Relaxed structures from a DFT study of these cases:
- bis(ethylbenzene)molybdenum adsorbed on a full inhibitor layer of butylphosphonic acid (bound by BuPO3H2 + OH* → PC4H10O3* + H2O; 3.4 per nm²) on amorphous SiO2 with 4.1 OH per nm²
- the reaction O-H* + Mo(PhEt)2 → O-Mo(PhEt)(PhEt·H)* (Mo(PhEt)2 = bis(ethylbenzene)molybdenum) at a full inhibitor layer of butylphosphonic acid (bound by BuPO3H2 + OH* → PC4H10O3* + H2O; 3.4 per nm²) on amorphous SiO2 with 4.1 OH per nm²
- the reaction [C4H10O3P]* + Mo(PhEt)2 → [C4H10O3P]Mo(PhEt)* + PhEt (Mo(PhEt)2 = bis(ethylbenzene)molybdenum) at a full inhibitor layer of butylphosphonic acid (bound by BuPO3H2 + OH* → PC4H10O3* + H2O; 3.4 per nm²) on amorphous SiO2 with 4.1 OH per nm²
- bis(ethylbenzene)molybdenum adsorbed on a full inhibitor layer of butylphosphonic acid (bound by BuPO3H2 + OH* → PC4H10O3* + H2O; 3.4 per nm²), less one molecule per cell, on amorphous SiO2 with 4.1 OH per nm²
- the reaction O-H* + Mo(PhEt)2 → O-Mo(PhEt)(PhEt·H)* (Mo(PhEt)2 = bis(ethylbenzene)molybdenum) at a full inhibitor layer of butylphosphonic acid (bound by BuPO3H2 + OH* → PC4H10O3* + H2O; 3.4 per nm²), less one molecule per cell, on amorphous SiO2 with 4.1 OH per nm²
- the reaction [C4H10O3P]* + Mo(PhEt)2 → [C4H10O3P]Mo(PhEt)* + PhEt (Mo(PhEt)2 = bis(ethylbenzene)molybdenum) at a full inhibitor layer of butylphosphonic acid (bound by BuPO3H2 + OH* → PC4H10O3* + H2O; 3.4 per nm²), less one molecule per cell, on amorphous SiO2 with 4.1 OH per nm²

They can include metastable forms and reference structures, such as a clean host or a free molecule. Learned potentials proposed many of the starting structures, and made any amorphous part.

A slab (C20H57O70P5Si29), relaxed in r2SCAN+rVV10 with the first 34 atoms held:
181
Lattice="12.0481 0 0 -0.1842 12.0409 0 0 0 30" pbc="T T F"
H 6.495 8.504 6
H 1.397 2.37 6.221
H 5.891 4.253 6.189
H 11.44 11.547 6.236
O 0.269 11.591 6.618
O 0.771 2.226 6.933
O 8.161 3.645 7.092
H 10.633 4.226 7.212
Si 6.606 3.958 7.436
Si 6.571 8.685 7.449
Si 0.771 0.764 7.654
O 7.192 10.182 7.744
H 2.94 4.14 7.884
Si 9.444 3.98 8.027
O 5.941 2.668 8.148
O 7.549 7.546 8.092
O 5.076 8.57 8.086
O 2.237 0.405 8.21
O 6.488 5.182 8.481
O 9.145 0.083 8.704
O 11.695 0.874 8.784
O 9.067 5.368 8.81
O 3.884 10.753 8.875
O 9.703 2.679 8.951
Si 7.654 6.183 8.968
Si 7.948 10.878 9.001
Si 3.326 0.06 9.346
Si 10.2 1.178 9.301
Si 4.285 9.267 9.312
O 8.806 9.659 9.647
O 2.968 8.441 9.835
O 6.863 11.426 10.101
O 5.329 9.28 10.562
O 2.308 11.819 10.685
Si 2.996 4.301 9.334
O 3 5.896 9.48
O 4.473 1.163 9.662
Si 5.351 2.521 9.658
O 4.365 3.744 9.987
O 1.783 3.611 10.16
O 7.3 6.473 10.511
Si 2.848 7.03 10.589
O 6.527 2.653 10.782
O 10.321 1.08 10.901
Si 9.196 9.482 11.215
O 1.409 6.816 11.309
O 10.683 10.014 11.456
O 11.723 3.242 11.567
O 4.129 7.044 11.595
Si 1.286 3.316 11.68
O 9.013 7.97 11.739
Si 7.099 11.479 11.714
O 9.045 3.153 11.783
Si 10.453 2.322 11.949
Si 4.982 8.399 11.926
Si 7.601 2.444 11.971
Si 7.679 7.072 11.952
Si 2.003 0.309 12.124
O 7.907 0.871 12.055
O 8.177 10.363 12.099
O 1.99 1.941 12.213
O 0.309 11.858 12.286
O 6.419 7.944 12.529
O 1.655 4.586 12.653
Si 11.451 10.618 12.739
Si 1.137 6.126 12.755
O 5.868 11.3 12.76
O 4.005 9.258 12.891
O 8.044 5.888 12.971
O 0.343 9.387 13.212
O 11.645 6.173 13.302
O 2.718 11.611 13.257
O 10.744 1.746 13.41
O 7.034 2.812 13.467
H 5.74 4.227 13.648
O 1.882 7.16 13.784
O 5.338 5.084 13.883
O 10.435 11.205 13.858
Si 3.342 10.286 13.959
Si 1.109 8.506 14.327
Si 5.899 11.361 14.403
Si 10.283 0.63 14.494
O 9.267 4.169 14.549
Si 8.521 5.58 14.479
O 8.73 0.997 14.734
H 4.135 7.177 14.731
Si 7.407 1.899 14.797
Si 11.234 6.547 14.843
O 6.195 0.833 14.926
O 2.262 9.491 14.89
O 7.107 10.421 14.934
O 9.615 6.737 14.952
O 4.509 10.768 14.955
O -0.067 7.933 15.301
H 5.665 7.866 15.288
P 5.629 5.502 15.383
H 9.623 3.928 15.466
O 7.217 5.719 15.461
C 4.892 7.128 15.518
O 11.182 0.928 15.8
O 11.776 5.373 15.814
H 8.745 8.125 15.803
O 7.42 2.867 16.092
O 7.994 8.525 16.279
P 7.922 10.105 16.271
O 9.231 10.776 16.291
O 5.145 4.54 16.391
H 0.979 11.104 16.799
O 10.172 3.785 16.919
C 4.25 7.401 16.883
H 3.856 8.423 16.86
H 3.39 6.735 17.016
H 11.395 10.45 17.062
P 11.29 4.734 17.209
P 11.66 0.757 17.291
H 5.159 3.015 17.262
C 0.095 11.15 17.444
H 5.905 9.915 17.521
O 0.696 1.743 17.585
P 7.17 2.533 17.631
C 6.844 10.463 17.642
H 6.625 11.533 17.599
O 5.623 2.274 17.724
H 0.58 3.043 17.742
O 0.481 4.135 17.865
H 7.369 4.886 17.901
H 9.76 6.411 17.863
H 11.413 7.012 17.873
H 6.117 7.798 17.883
H 9.505 1.075 18.026
O 7.937 1.341 18.066
C 5.192 7.247 18.073
H 5.473 6.196 18.169
C 10.783 6.169 18.174
O 10.461 0.87 18.26
H 1.999 9.385 18.439
C 7.543 4.022 18.547
H 0.401 8.703 18.634
H 8.612 3.981 18.761
C 0.469 10.831 18.892
C 1.089 9.449 19.046
C 7.534 10.136 18.97
H 8.538 10.573 18.966
H 7.663 9.051 19.058
H 4.199 8.752 19.281
H 1.165 11.588 19.268
C 4.544 7.718 19.366
H 11.619 10.895 19.515
H 5.655 4.223 19.577
H 3.674 7.103 19.605
C 10.855 5.996 19.691
C 6.715 4.12 19.831
H 10.331 5.084 19.996
H 11.899 5.856 19.984
H 7.107 6.213 20.095
H 9.206 7.298 20.145
H 10.751 8.111 20.06
H 5.732 10.315 20.134
H 6.738 11.754 20.12
H 5.233 7.667 20.211
C 6.769 10.662 20.177
H 6.802 3.192 20.407
C 10.262 7.199 20.418
C 1.4 9.126 20.5
H 1.773 8.108 20.621
C 7.151 5.296 20.695
H 2.154 9.808 20.898
H 8.201 5.166 20.974
H 0.506 9.23 21.119
C 7.409 10.215 21.483
H 8.449 10.548 21.543
H 7.408 9.123 21.564
H 5.249 5.604 21.689
C 6.3 5.453 21.946
C 10.398 7.1 21.93
H 11.448 7.036 22.224
H 9.894 6.21 22.315
H 9.964 7.97 22.426
H 6.881 10.614 22.351
H 6.624 6.306 22.546
H 6.361 4.561 22.574

A slab (C28H67MoO70P5Si29), relaxed in r2SCAN+rVV10 with the first 34 atoms held:
200
Lattice="12.0481 0 0 -0.1842 12.0409 0 0 0 32.5" pbc="T T F"
H 6.495 8.504 6
H 1.397 2.37 6.221
H 5.891 4.253 6.189
H 11.44 11.547 6.236
O 0.269 11.591 6.618
O 0.771 2.226 6.933
O 8.161 3.645 7.092
H 10.633 4.226 7.212
Si 6.606 3.958 7.436
Si 6.571 8.685 7.449
Si 0.771 0.764 7.654
O 7.192 10.182 7.744
H 2.94 4.14 7.884
Si 9.444 3.98 8.027
O 5.941 2.668 8.148
O 7.549 7.546 8.092
O 5.076 8.57 8.086
O 2.237 0.405 8.21
O 6.488 5.182 8.481
O 9.145 0.083 8.704
O 11.695 0.874 8.784
O 9.067 5.368 8.81
O 3.884 10.753 8.875
O 9.703 2.679 8.951
Si 7.654 6.183 8.968
Si 7.948 10.878 9.001
Si 3.326 0.06 9.347
Si 10.2 1.178 9.301
Si 4.285 9.267 9.312
O 8.806 9.659 9.647
O 2.968 8.441 9.835
O 6.863 11.426 10.101
O 5.329 9.28 10.562
O 2.308 11.819 10.685
Si 2.999 4.301 9.334
O 3.012 5.896 9.474
O 4.475 1.161 9.663
Si 5.355 2.519 9.66
O 4.366 3.74 9.99
O 1.783 3.62 10.164
O 7.299 6.473 10.51
Si 2.853 7.028 10.584
O 6.529 2.654 10.789
O 10.322 1.075 10.903
Si 9.191 9.48 11.215
O 1.411 6.814 11.293
O 10.675 10.02 11.452
O 11.721 3.233 11.571
O 4.13 7.044 11.594
Si 1.283 3.32 11.681
O 9.012 7.969 11.74
Si 7.094 11.475 11.712
O 9.052 3.14 11.803
Si 4.983 8.398 11.926
Si 10.458 2.308 11.961
Si 7.603 2.437 11.98
Si 7.679 7.068 11.953
Si 1.998 0.313 12.121
O 7.907 0.864 12.054
O 8.17 10.358 12.1
O 1.99 1.944 12.212
O 0.301 11.864 12.281
O 6.417 7.938 12.531
O 1.637 4.591 12.657
Si 1.123 6.134 12.739
Si 11.455 10.614 12.731
O 5.853 11.298 12.747
O 3.999 9.254 12.892
O 8.057 5.878 12.962
O 0.359 9.384 13.177
O 11.62 6.213 13.256
O 2.709 11.613 13.253
O 10.769 1.73 13.424
O 7.043 2.8 13.479
H 5.672 4.221 13.579
O 5.322 5.098 13.817
O 1.871 7.158 13.776
O 10.449 11.178 13.875
Si 3.331 10.288 13.954
Si 1.104 8.508 14.309
Si 5.889 11.347 14.39
Si 10.296 0.608 14.498
Si 8.511 5.567 14.477
O 9.263 4.159 14.559
H 4.358 7.297 14.629
O 8.743 0.964 14.716
Si 7.422 1.874 14.799
Si 11.222 6.566 14.806
O 6.206 0.814 14.922
O 2.246 9.498 14.884
O 7.087 10.385 14.902
O 4.494 10.774 14.949
O 9.606 6.721 14.962
P 5.608 5.44 15.34
O -0.09 7.954 15.274
O 7.185 5.711 15.427
H 9.647 3.923 15.462
C 4.791 7.019 15.592
O 11.834 5.383 15.724
O 11.181 0.852 15.834
H 8.688 8.104 15.824
H 5.548 7.764 15.851
O 7.477 2.806 16.116
O 5.166 4.388 16.273
O 7.92 8.484 16.287
P 7.814 10.062 16.291
H 3.065 6.05 16.447
O 9.103 10.764 16.393
H 3.063 7.802 16.597
C 3.7 6.915 16.664
H 0.616 10.79 16.799
O 10.3 3.758 16.891
P 11.483 4.641 17.095
H 5.161 2.894 17.192
P 11.563 0.615 17.344
H 5.686 9.834 17.301
H 11.05 10.314 17.344
O 0.75 3.949 17.488
P 7.166 2.436 17.637
H 0.735 2.913 17.573
C 6.609 10.363 17.565
C -0.151 10.965 17.56
H 6.396 11.436 17.55
O 0.725 1.461 17.664
O 5.622 2.165 17.672
H 10.291 6.501 17.914
H 6.981 4.731 18.025
H 2.082 9.723 18.028
H 9.391 1.017 18.065
O 7.906 1.225 18.072
H 5.108 6.128 18.094
H -0.018 6.69 18.139
C 4.241 6.795 18.088
C 11.199 5.984 18.248
O 10.391 0.944 18.273
H 4.598 7.775 18.428
C 7.504 3.926 18.549
H 8.576 4.116 18.466
H 2.902 5.233 18.727
H 2.654 11.135 18.889
C 3.185 6.241 19.031
H 2.283 6.858 19.007
H 7.186 8.859 19.001
C 7.097 9.951 18.956
C 1.909 10.289 18.953
C 0.442 10.73 18.966
H 3.746 3.126 19.121
H 8.097 10.362 19.131
H -0.136 9.933 19.455
Mo 1.906 0.843 19.584
C 11.062 5.548 19.706
H 5.116 10.212 19.748
H 0.222 11.559 19.733
H 10.289 4.777 19.8
C 3.247 2.556 19.894
H 1.441 3.76 19.856
H 6.015 3.437 20.047
C 7.035 3.833 20.004
H -0.053 5.083 20.033
C 6.146 10.444 20.04
H 4.829 1.079 20.065
H 6.421 5.885 20.139
H 3.531 6.198 20.066
H 3.3 9.098 20.131
H 6.207 11.535 20.084
H 1.628 8.549 20.202
C 2.264 9.436 20.161
C 1.933 2.914 20.316
H 9.79 7.18 20.308
C 3.858 1.388 20.435
H 7.666 3.124 20.549
H 11.503 7.493 20.5
H 8.075 5.608 20.648
C 10.735 6.721 20.623
C 7.062 5.192 20.696
H 2.12 10.003 21.079
C 1.234 2.108 21.249
C 3.171 0.593 21.393
H 6.355 8.752 21.379
C 6.445 9.842 21.403
H 0.209 2.351 21.516
H 7.461 10.084 21.725
C 1.83 0.912 21.767
H 3.456 11.736 21.781
C 6.596 5.107 22.142
C 10.656 6.304 22.085
H 5.581 4.707 22.197
H 9.887 5.543 22.236
H 5.759 10.218 22.164
H 11.606 5.884 22.421
H 0.012 0.104 22.521
H 6.602 6.087 22.624
H 7.242 4.446 22.724
H 10.417 7.152 22.729
H 1.209 11.075 22.694
C 1.08 0.081 22.767
C 1.289 0.571 24.201
H 0.969 1.61 24.299
H 2.345 0.524 24.471
H 0.54 12.011 24.917

A slab (C32H68MoO68P4Si29), relaxed in r2SCAN+rVV10 with the first 34 atoms held:
202
Lattice="12.0481 0 0 -0.1842 12.0409 0 0 0 32.5" pbc="T T F"
H 6.495 8.504 6
H 1.397 2.37 6.221
H 5.891 4.253 6.189
H 11.44 11.547 6.236
O 0.269 11.591 6.618
O 0.771 2.226 6.933
O 8.161 3.645 7.092
H 10.633 4.226 7.212
Si 6.606 3.958 7.436
Si 6.571 8.685 7.449
Si 0.771 0.764 7.654
O 7.192 10.182 7.744
H 2.94 4.14 7.884
Si 9.444 3.98 8.027
O 5.941 2.668 8.148
O 7.549 7.546 8.092
O 5.076 8.57 8.086
O 2.237 0.405 8.21
O 6.488 5.182 8.481
O 9.145 0.083 8.704
O 11.695 0.874 8.784
O 9.067 5.368 8.81
O 3.884 10.753 8.875
O 9.703 2.679 8.951
Si 7.654 6.183 8.968
Si 7.948 10.878 9.001
Si 3.326 0.06 9.347
Si 10.2 1.178 9.301
Si 4.285 9.267 9.312
O 8.806 9.659 9.647
O 2.968 8.441 9.835
O 6.863 11.426 10.101
O 5.329 9.28 10.562
O 2.308 11.819 10.685
Si 3.009 4.301 9.336
O 2.98 5.893 9.502
O 4.466 1.168 9.657
Si 5.362 2.517 9.672
O 4.384 3.755 9.981
O 1.802 3.595 10.159
O 7.31 6.458 10.516
Si 2.849 7.036 10.605
O 6.508 2.609 10.831
O 10.329 1.097 10.899
Si 9.205 9.472 11.21
O 1.416 6.836 11.351
O 11.706 3.294 11.513
O 10.686 10.011 11.48
O 4.14 7.041 11.603
Si 1.273 3.316 11.666
O 9.028 7.958 11.727
Si 7.098 11.474 11.709
O 9.007 3.175 11.773
Si 10.429 2.382 11.89
Si 7.668 7.094 11.945
Si 4.976 8.418 11.928
Si 7.583 2.421 12.038
Si 2.01 0.297 12.137
O 7.942 0.845 12.071
O 8.188 10.354 12.105
O 1.939 1.93 12.213
O 0.324 11.818 12.335
O 6.442 8.021 12.481
O 1.643 4.578 12.656
O 5.858 11.25 12.717
Si 1.139 6.12 12.785
O 3.933 9.267 12.829
Si 11.44 10.599 12.779
O 7.951 5.953 13.04
O 0.277 9.341 13.289
O 2.737 11.626 13.278
O 10.733 1.837 13.362
O 11.666 6.169 13.378
O 7.115 2.728 13.557
O 1.922 7.141 13.819
O 10.401 11.235 13.875
Si 3.359 10.282 13.958
H 7.867 10.065 14.21
H 3.931 6.9 14.343
Si 10.345 0.718 14.442
Si 1.126 8.49 14.372
Si 5.969 11.213 14.378
Si 8.343 5.899 14.605
O 4.837 7.146 14.597
O 6.261 0.679 14.903
O 8.83 1.011 14.882
Si 7.408 1.802 14.876
Si 11.181 6.589 14.889
O 9.598 6.918 14.905
O 2.268 9.496 14.894
O 7.174 10.252 14.851
O 4.562 10.666 14.938
O 8.801 4.414 14.959
O 5.241 4.697 15.187
O 0.005 7.887 15.387
O 7.063 6.483 15.48
O 11.401 0.949 15.65
P 5.531 6.1 15.569
H 9.171 4.197 15.854
O 11.553 5.367 15.898
O 7.289 2.607 16.28
H 5.051 3.705 16.333
H 2.932 6.618 16.439
H 11.138 10.678 16.842
H 3.29 0.123 16.857
O 4.992 3.085 17.134
P 11.556 0.936 17.231
O 9.996 3.919 17.243
C 4.955 6.529 17.205
H 3.316 5.114 17.257
C 3.453 6.197 17.307
H 0.716 11.169 17.316
P 11.149 4.878 17.365
H 5.141 7.596 17.363
H 6.445 9.571 17.361
O 0.6 1.869 17.621
P 6.358 2.457 17.563
H 3.076 9.755 17.61
H 8.505 10.959 17.56
C 11.703 11.258 17.579
H 9.985 2.306 17.656
H 9.846 6.792 17.709
O 10.153 1.331 17.801
H 0.49 3.227 17.841
H 5.535 5.973 17.947
C 3.112 11.919 17.913
O 0.363 4.281 17.998
O 6.226 1.082 18.072
H 11.525 7.09 18.136
C 10.707 6.369 18.244
H 7.363 4.502 18.263
C 6.647 10.069 18.304
C 3.138 10.555 18.341
C 7.841 10.865 18.413
H 3.399 1.937 18.531
H 1.72 6.526 18.497
C 2.789 6.742 18.567
H 2.892 7.829 18.584
C 7.147 3.541 18.745
C 3.335 0.912 18.881
H 8.113 3.092 18.995
C 11.458 10.703 18.984
H -0.023 9.766 19.051
H 10.4 10.446 19.087
Mo 4.909 11.52 19.181
H 5.438 8.658 19.512
C 6.014 9.579 19.486
C 8.03 11.57 19.558
H 9.043 0.215 19.679
H 5.307 4.105 19.71
C 10.354 6.165 19.719
C 3.122 10.285 19.743
H 9.641 5.339 19.819
H 8.825 7.68 19.8
H 3.194 5.059 19.867
C 3.325 6.145 19.859
C 6.287 3.708 19.993
H 4.388 6.36 19.998
H 0.829 11.983 19.978
H 10.436 8.273 20.12
H 3.184 9.257 20.092
C 11.869 11.599 20.142
H 11.387 0.428 20.187
C 3.519 0.665 20.265
H 11.254 5.87 20.268
C 9.76 7.436 20.319
H 6.101 2.72 20.427
H 7.069 5.617 20.601
C 7.021 11.488 20.587
H 2.799 6.55 20.726
C 6.212 10.33 20.665
C 3.324 11.328 20.684
H 1.443 2.415 20.819
H 3.932 2.67 20.835
C 6.919 4.619 21.034
C 3.468 1.781 21.267
H 7.918 4.242 21.283
H 7.495 1.378 21.456
H 0.498 10.021 21.453
C 11.807 10.828 21.453
H 5.741 10.027 21.596
H 10.82 10.38 21.599
C 2.04 2.133 21.69
H 3.409 11.091 21.742
C 7.314 0.349 21.788
C 9.512 7.333 21.817
H 4.061 1.511 22.147
H 5.078 5.098 22.075
H 8.851 6.497 22.054
H 1.55 1.281 22.165
H 9.049 8.245 22.196
H 9.221 12.01 22.23
H 6.359 0.359 22.322
C 6.078 4.719 22.299
H -0.035 11.466 22.314
H 2.033 2.966 22.397
H 10.448 7.181 22.36
C 8.256 11.976 22.738
H 5.961 3.737 22.763
H 6.532 5.388 23.032
H 8.105 10.955 23.095
H 8.494 0.595 23.607

A slab (C32H68MoO68P4Si29), relaxed in r2SCAN+rVV10 with the first 34 atoms held:
202
Lattice="12.0481 0 0 -0.1842 12.0409 0 0 0 32.5" pbc="T T F"
H 6.495 8.504 6
H 1.397 2.37 6.221
H 5.891 4.253 6.189
H 11.44 11.547 6.236
O 0.269 11.591 6.618
O 0.771 2.226 6.933
O 8.161 3.645 7.092
H 10.633 4.226 7.212
Si 6.606 3.958 7.436
Si 6.571 8.685 7.449
Si 0.771 0.764 7.654
O 7.192 10.182 7.744
H 2.94 4.14 7.884
Si 9.444 3.98 8.027
O 5.941 2.668 8.148
O 7.549 7.546 8.092
O 5.076 8.57 8.086
O 2.237 0.405 8.21
O 6.488 5.182 8.481
O 9.145 0.083 8.704
O 11.695 0.874 8.784
O 9.067 5.368 8.81
O 3.884 10.753 8.875
O 9.703 2.679 8.951
Si 7.654 6.183 8.968
Si 7.948 10.878 9.001
Si 3.326 0.06 9.347
Si 10.2 1.178 9.301
Si 4.285 9.267 9.312
O 8.806 9.659 9.647
O 2.968 8.441 9.835
O 6.863 11.426 10.101
O 5.329 9.28 10.562
O 2.308 11.819 10.685
Si 3.01 4.302 9.336
O 2.993 5.896 9.498
O 4.469 1.166 9.659
Si 5.364 2.516 9.671
O 4.382 3.751 9.983
O 1.8 3.611 10.168
O 7.31 6.463 10.515
Si 2.854 7.036 10.602
O 6.517 2.618 10.823
O 10.33 1.089 10.9
Si 9.207 9.469 11.207
O 1.418 6.836 11.34
O 10.698 9.997 11.439
O 11.714 3.275 11.536
O 4.141 7.043 11.604
Si 1.28 3.321 11.676
O 9.027 7.959 11.736
Si 7.101 11.477 11.708
O 9.026 3.169 11.773
Si 10.439 2.361 11.908
Si 7.67 7.088 11.949
Si 4.981 8.416 11.931
Si 7.594 2.43 12.029
Si 2.011 0.306 12.133
O 7.938 0.852 12.069
O 8.196 10.359 12.101
O 1.963 1.939 12.216
O 0.314 11.849 12.315
O 6.442 8.008 12.492
O 1.631 4.59 12.666
Si 11.452 10.602 12.729
O 5.862 11.256 12.718
Si 1.126 6.133 12.775
O 3.956 9.26 12.856
O 7.96 5.928 13.025
O 0.341 9.372 13.215
O 11.639 6.208 13.333
O 2.731 11.622 13.27
O 10.736 1.805 13.383
O 7.133 2.761 13.545
O 1.901 7.144 13.823
O 10.377 11.194 13.812
Si 3.364 10.291 13.962
Si 1.13 8.518 14.339
H 7.891 10.131 14.279
Si 10.317 0.656 14.423
H 3.951 6.69 14.379
Si 5.966 11.252 14.379
Si 8.376 5.819 14.579
O 4.862 6.921 14.621
Si 11.169 6.644 14.843
O 6.242 0.73 14.875
O 8.807 0.978 14.853
Si 7.415 1.83 14.863
O 8.957 4.356 14.871
O 9.575 6.899 14.909
O 2.273 9.504 14.897
O 7.157 10.289 14.881
O 4.56 10.702 14.943
O -0.05 7.974 15.319
O 5.197 4.488 15.351
O 7.079 6.258 15.497
P 5.541 5.898 15.631
O 11.336 0.741 15.674
H 9.299 4.193 15.785
O 11.646 5.463 15.86
O 7.347 2.654 16.26
H 5.06 3.423 16.596
H 10.721 10.259 16.737
H 2.989 6.859 16.845
P 11.703 1.115 17.161
O 0.794 2.085 17.158
H 3.294 5.158 17.157
O 10.074 4.13 17.274
P 11.288 5.02 17.345
C 5.055 6.419 17.268
O 5.116 2.794 17.37
H 5.304 7.477 17.394
H 3.949 11.143 17.369
H 0.835 11.328 17.433
C 3.552 6.17 17.484
P 6.579 2.259 17.616
H 10.226 2.631 17.64
H 0.668 3.344 17.597
H 10.196 7.072 17.742
O 10.408 1.656 17.844
C 10.919 10.474 17.793
O 0.494 4.366 17.93
H 2.803 8.973 17.883
C -0.11 11.61 17.909
O 6.649 0.84 17.982
H 5.649 5.842 17.983
H 8.992 11.451 18.044
H 11.412 9.582 18.197
C 10.971 6.509 18.276
H 11.879 7.122 18.256
C 3.365 11.033 18.274
H 7.259 4.378 18.461
H 9.034 9.762 18.482
C 9.605 10.694 18.542
C 2.727 9.802 18.579
C 7.332 3.348 18.828
H 6.722 10.164 18.772
H 3.94 1.01 18.937
H 8.396 3.111 18.878
C 3.112 6.344 18.938
H 2.019 6.318 18.959
H 0.146 11.817 18.95
C 3.44 0.077 19.174
H 3.42 7.326 19.309
H 3.383 4.261 19.486
H 5.838 7.914 19.491
H 9.643 5.569 19.69
C 10.522 6.221 19.711
H 1.52 2.346 19.783
C 1.996 9.66 19.786
C 6.297 10.021 19.759
C 3.643 5.256 19.86
H 9.42 8.054 19.913
H 4.73 5.304 19.954
H 1.519 8.715 20.027
C 9.806 11.083 20.002
H 10.334 0.075 20.09
H 5.593 3.238 20.114
C 6.684 3.203 20.204
H 11.31 5.671 20.236
C 5.779 8.766 20.159
H 6.748 0.048 20.291
Mo 4.119 10.334 20.293
C 2.536 11.991 20.391
C 10.191 7.505 20.463
H 11.077 8.151 20.47
H 10.549 10.441 20.486
H 6.926 2.217 20.609
H 8.874 10.998 20.56
C 6.202 11.127 20.636
H 6.945 5.27 20.744
C 1.91 10.748 20.691
C 1.373 2.022 20.815
H 0.431 1.47 20.861
H 3.229 5.36 20.865
C 7.146 4.281 21.177
C 2.541 1.147 21.279
H 3.463 1.74 21.274
H 8.234 4.217 21.294
H 1.273 2.912 21.44
C 5.154 8.625 21.422
H 1.355 10.639 21.619
H 4.744 7.666 21.721
H 8.806 6.656 21.895
C 9.717 7.258 21.887
C 5.601 10.998 21.919
H 5.467 1.027 22.233
H 2.376 0.822 22.31
C 5.07 9.736 22.295
H 5.384 4.244 22.436
H 9.495 8.198 22.394
C 6.47 4.171 22.537
H 10.474 6.728 22.47
C 5.756 0.157 22.831
H 6.694 3.21 23.007
H 6.782 0.357 23.169
H 6.798 4.961 23.214
H 4.583 9.618 23.255
H 3.649 11.798 23.743
C 4.844 0.04 24.042
H 4.786 0.992 24.572
H 5.022 11.333 24.749

A slab (C16H48O68P4Si29), relaxed in r2SCAN+rVV10 with the first 34 atoms held:
165
Lattice="12.0481 0 0 -0.1842 12.0409 0 0 0 30" pbc="T T F"
H 6.495 8.504 6
H 1.397 2.37 6.221
H 5.891 4.253 6.189
H 11.44 11.547 6.236
O 0.269 11.591 6.618
O 0.771 2.226 6.933
O 8.161 3.645 7.092
H 10.633 4.226 7.212
Si 6.606 3.958 7.436
Si 6.571 8.685 7.449
Si 0.771 0.764 7.654
O 7.192 10.182 7.744
H 2.94 4.14 7.884
Si 9.444 3.98 8.027
O 5.941 2.668 8.148
O 7.549 7.546 8.092
O 5.076 8.57 8.086
O 2.237 0.405 8.21
O 6.488 5.182 8.481
O 9.145 0.083 8.704
O 11.695 0.874 8.784
O 9.067 5.368 8.81
O 3.884 10.753 8.875
O 9.703 2.679 8.951
Si 7.654 6.183 8.968
Si 7.948 10.878 9.001
Si 3.326 0.06 9.346
Si 10.2 1.178 9.301
Si 4.285 9.267 9.312
O 8.806 9.659 9.647
O 2.968 8.441 9.835
O 6.863 11.426 10.101
O 5.329 9.28 10.562
O 2.308 11.819 10.685
Si 3.007 4.297 9.336
O 2.997 5.891 9.491
O 4.471 1.164 9.659
Si 5.365 2.514 9.671
O 4.378 3.745 9.986
O 1.794 3.604 10.164
O 7.313 6.463 10.515
Si 2.862 7.031 10.595
O 6.523 2.617 10.816
O 10.328 1.09 10.904
Si 9.208 9.474 11.207
O 1.426 6.829 11.331
O 10.693 10.014 11.453
O 11.715 3.264 11.557
O 4.151 7.035 11.595
Si 1.283 3.312 11.677
O 9.033 7.962 11.732
Si 7.094 11.472 11.708
O 9.023 3.157 11.808
Si 10.438 2.349 11.93
Si 7.674 7.094 11.946
Si 4.981 8.414 11.927
Si 7.581 2.426 12.037
Si 2.016 0.297 12.139
O 7.925 0.847 12.078
O 8.191 10.357 12.101
O 1.964 1.93 12.216
O 0.323 11.831 12.344
O 6.447 8.017 12.484
O 1.65 4.581 12.658
O 5.851 11.237 12.709
Si 1.145 6.123 12.766
O 3.936 9.252 12.834
Si 11.437 10.603 12.757
O 7.963 5.942 13.028
O 11.66 6.191 13.326
O 0.288 9.35 13.257
O 2.749 11.618 13.267
O 10.741 1.794 13.408
O 7.075 2.758 13.538
O 1.919 7.143 13.805
O 10.363 11.207 13.837
Si 3.363 10.276 13.955
H 7.859 10.085 14.21
Si 1.128 8.497 14.344
H 3.985 6.829 14.385
Si 5.958 11.23 14.37
Si 10.278 0.665 14.455
Si 8.372 5.853 14.585
O 4.881 7.115 14.629
Si 11.197 6.595 14.844
O 6.212 0.705 14.869
O 8.765 1.015 14.852
Si 7.354 1.836 14.868
O 8.872 4.37 14.905
O 9.612 6.886 14.906
O 2.264 9.497 14.886
O 7.175 10.289 14.857
O 4.564 10.657 14.939
O -0.007 7.905 15.352
O 7.107 6.397 15.488
O 5.1 4.773 15.584
P 5.559 6.17 15.712
O 11.245 0.753 15.756
H 9.237 4.195 15.808
O 11.645 5.369 15.82
O 7.23 2.667 16.248
H 10.326 10.182 16.451
H 4.924 3.576 16.648
H 3.256 7.622 16.744
P 11.368 0.94 17.322
O 4.953 2.819 17.295
O 10.06 4.061 17.25
P 11.314 4.892 17.301
C 5.213 6.929 17.292
H 5.663 7.927 17.3
H 8.435 11.533 17.333
H 3.263 6.004 17.45
C 3.699 7.006 17.533
H 8.159 9.827 17.534
C 10.23 10.325 17.533
O 0.534 1.751 17.625
P 6.416 2.342 17.605
H 9.979 2.555 17.634
H 0.549 3.105 17.733
O 10.031 1.564 17.824
O 0.509 4.182 17.835
H 10.252 6.928 17.782
H 0.243 10.993 17.752
C 8.78 10.656 17.886
H 10.501 9.364 17.985
C 11.283 11.338 18.004
O 6.505 0.953 18.062
H 5.71 6.329 18.061
H 7.214 4.505 18.214
H -0.077 7.002 18.158
C 11.076 6.38 18.256
C 7.143 3.541 18.731
H 8.169 3.215 18.925
C 3.335 7.606 18.89
H 2.249 7.748 18.918
H 3.776 8.604 18.977
H 11.26 11.462 19.09
C 8.538 10.892 19.371
H 7.475 11.037 19.559
C 10.749 6.1 19.724
H 9.043 11.796 19.718
H 5.346 4.004 19.833
H 9.931 5.375 19.784
C 6.368 3.669 20.039
H 3.331 5.736 19.986
H 9.469 7.801 19.98
H 8.893 10.052 19.975
H 4.841 6.638 20.131
C 3.755 6.74 20.07
H 11.616 5.638 20.206
H 11.151 8.115 20.363
H 6.279 2.681 20.503
H 7.142 5.615 20.536
C 10.352 7.371 20.466
C 7.039 4.631 21.013
H 3.42 7.17 21.015
H 8.059 4.283 21.211
C 10.06 7.124 21.939
H 5.261 5.128 22.149
H 9.253 6.399 22.061
C 6.277 4.768 22.324
H 9.764 8.045 22.444
H 10.94 6.729 22.452
H 6.203 3.804 22.83
H 6.767 5.467 23.004
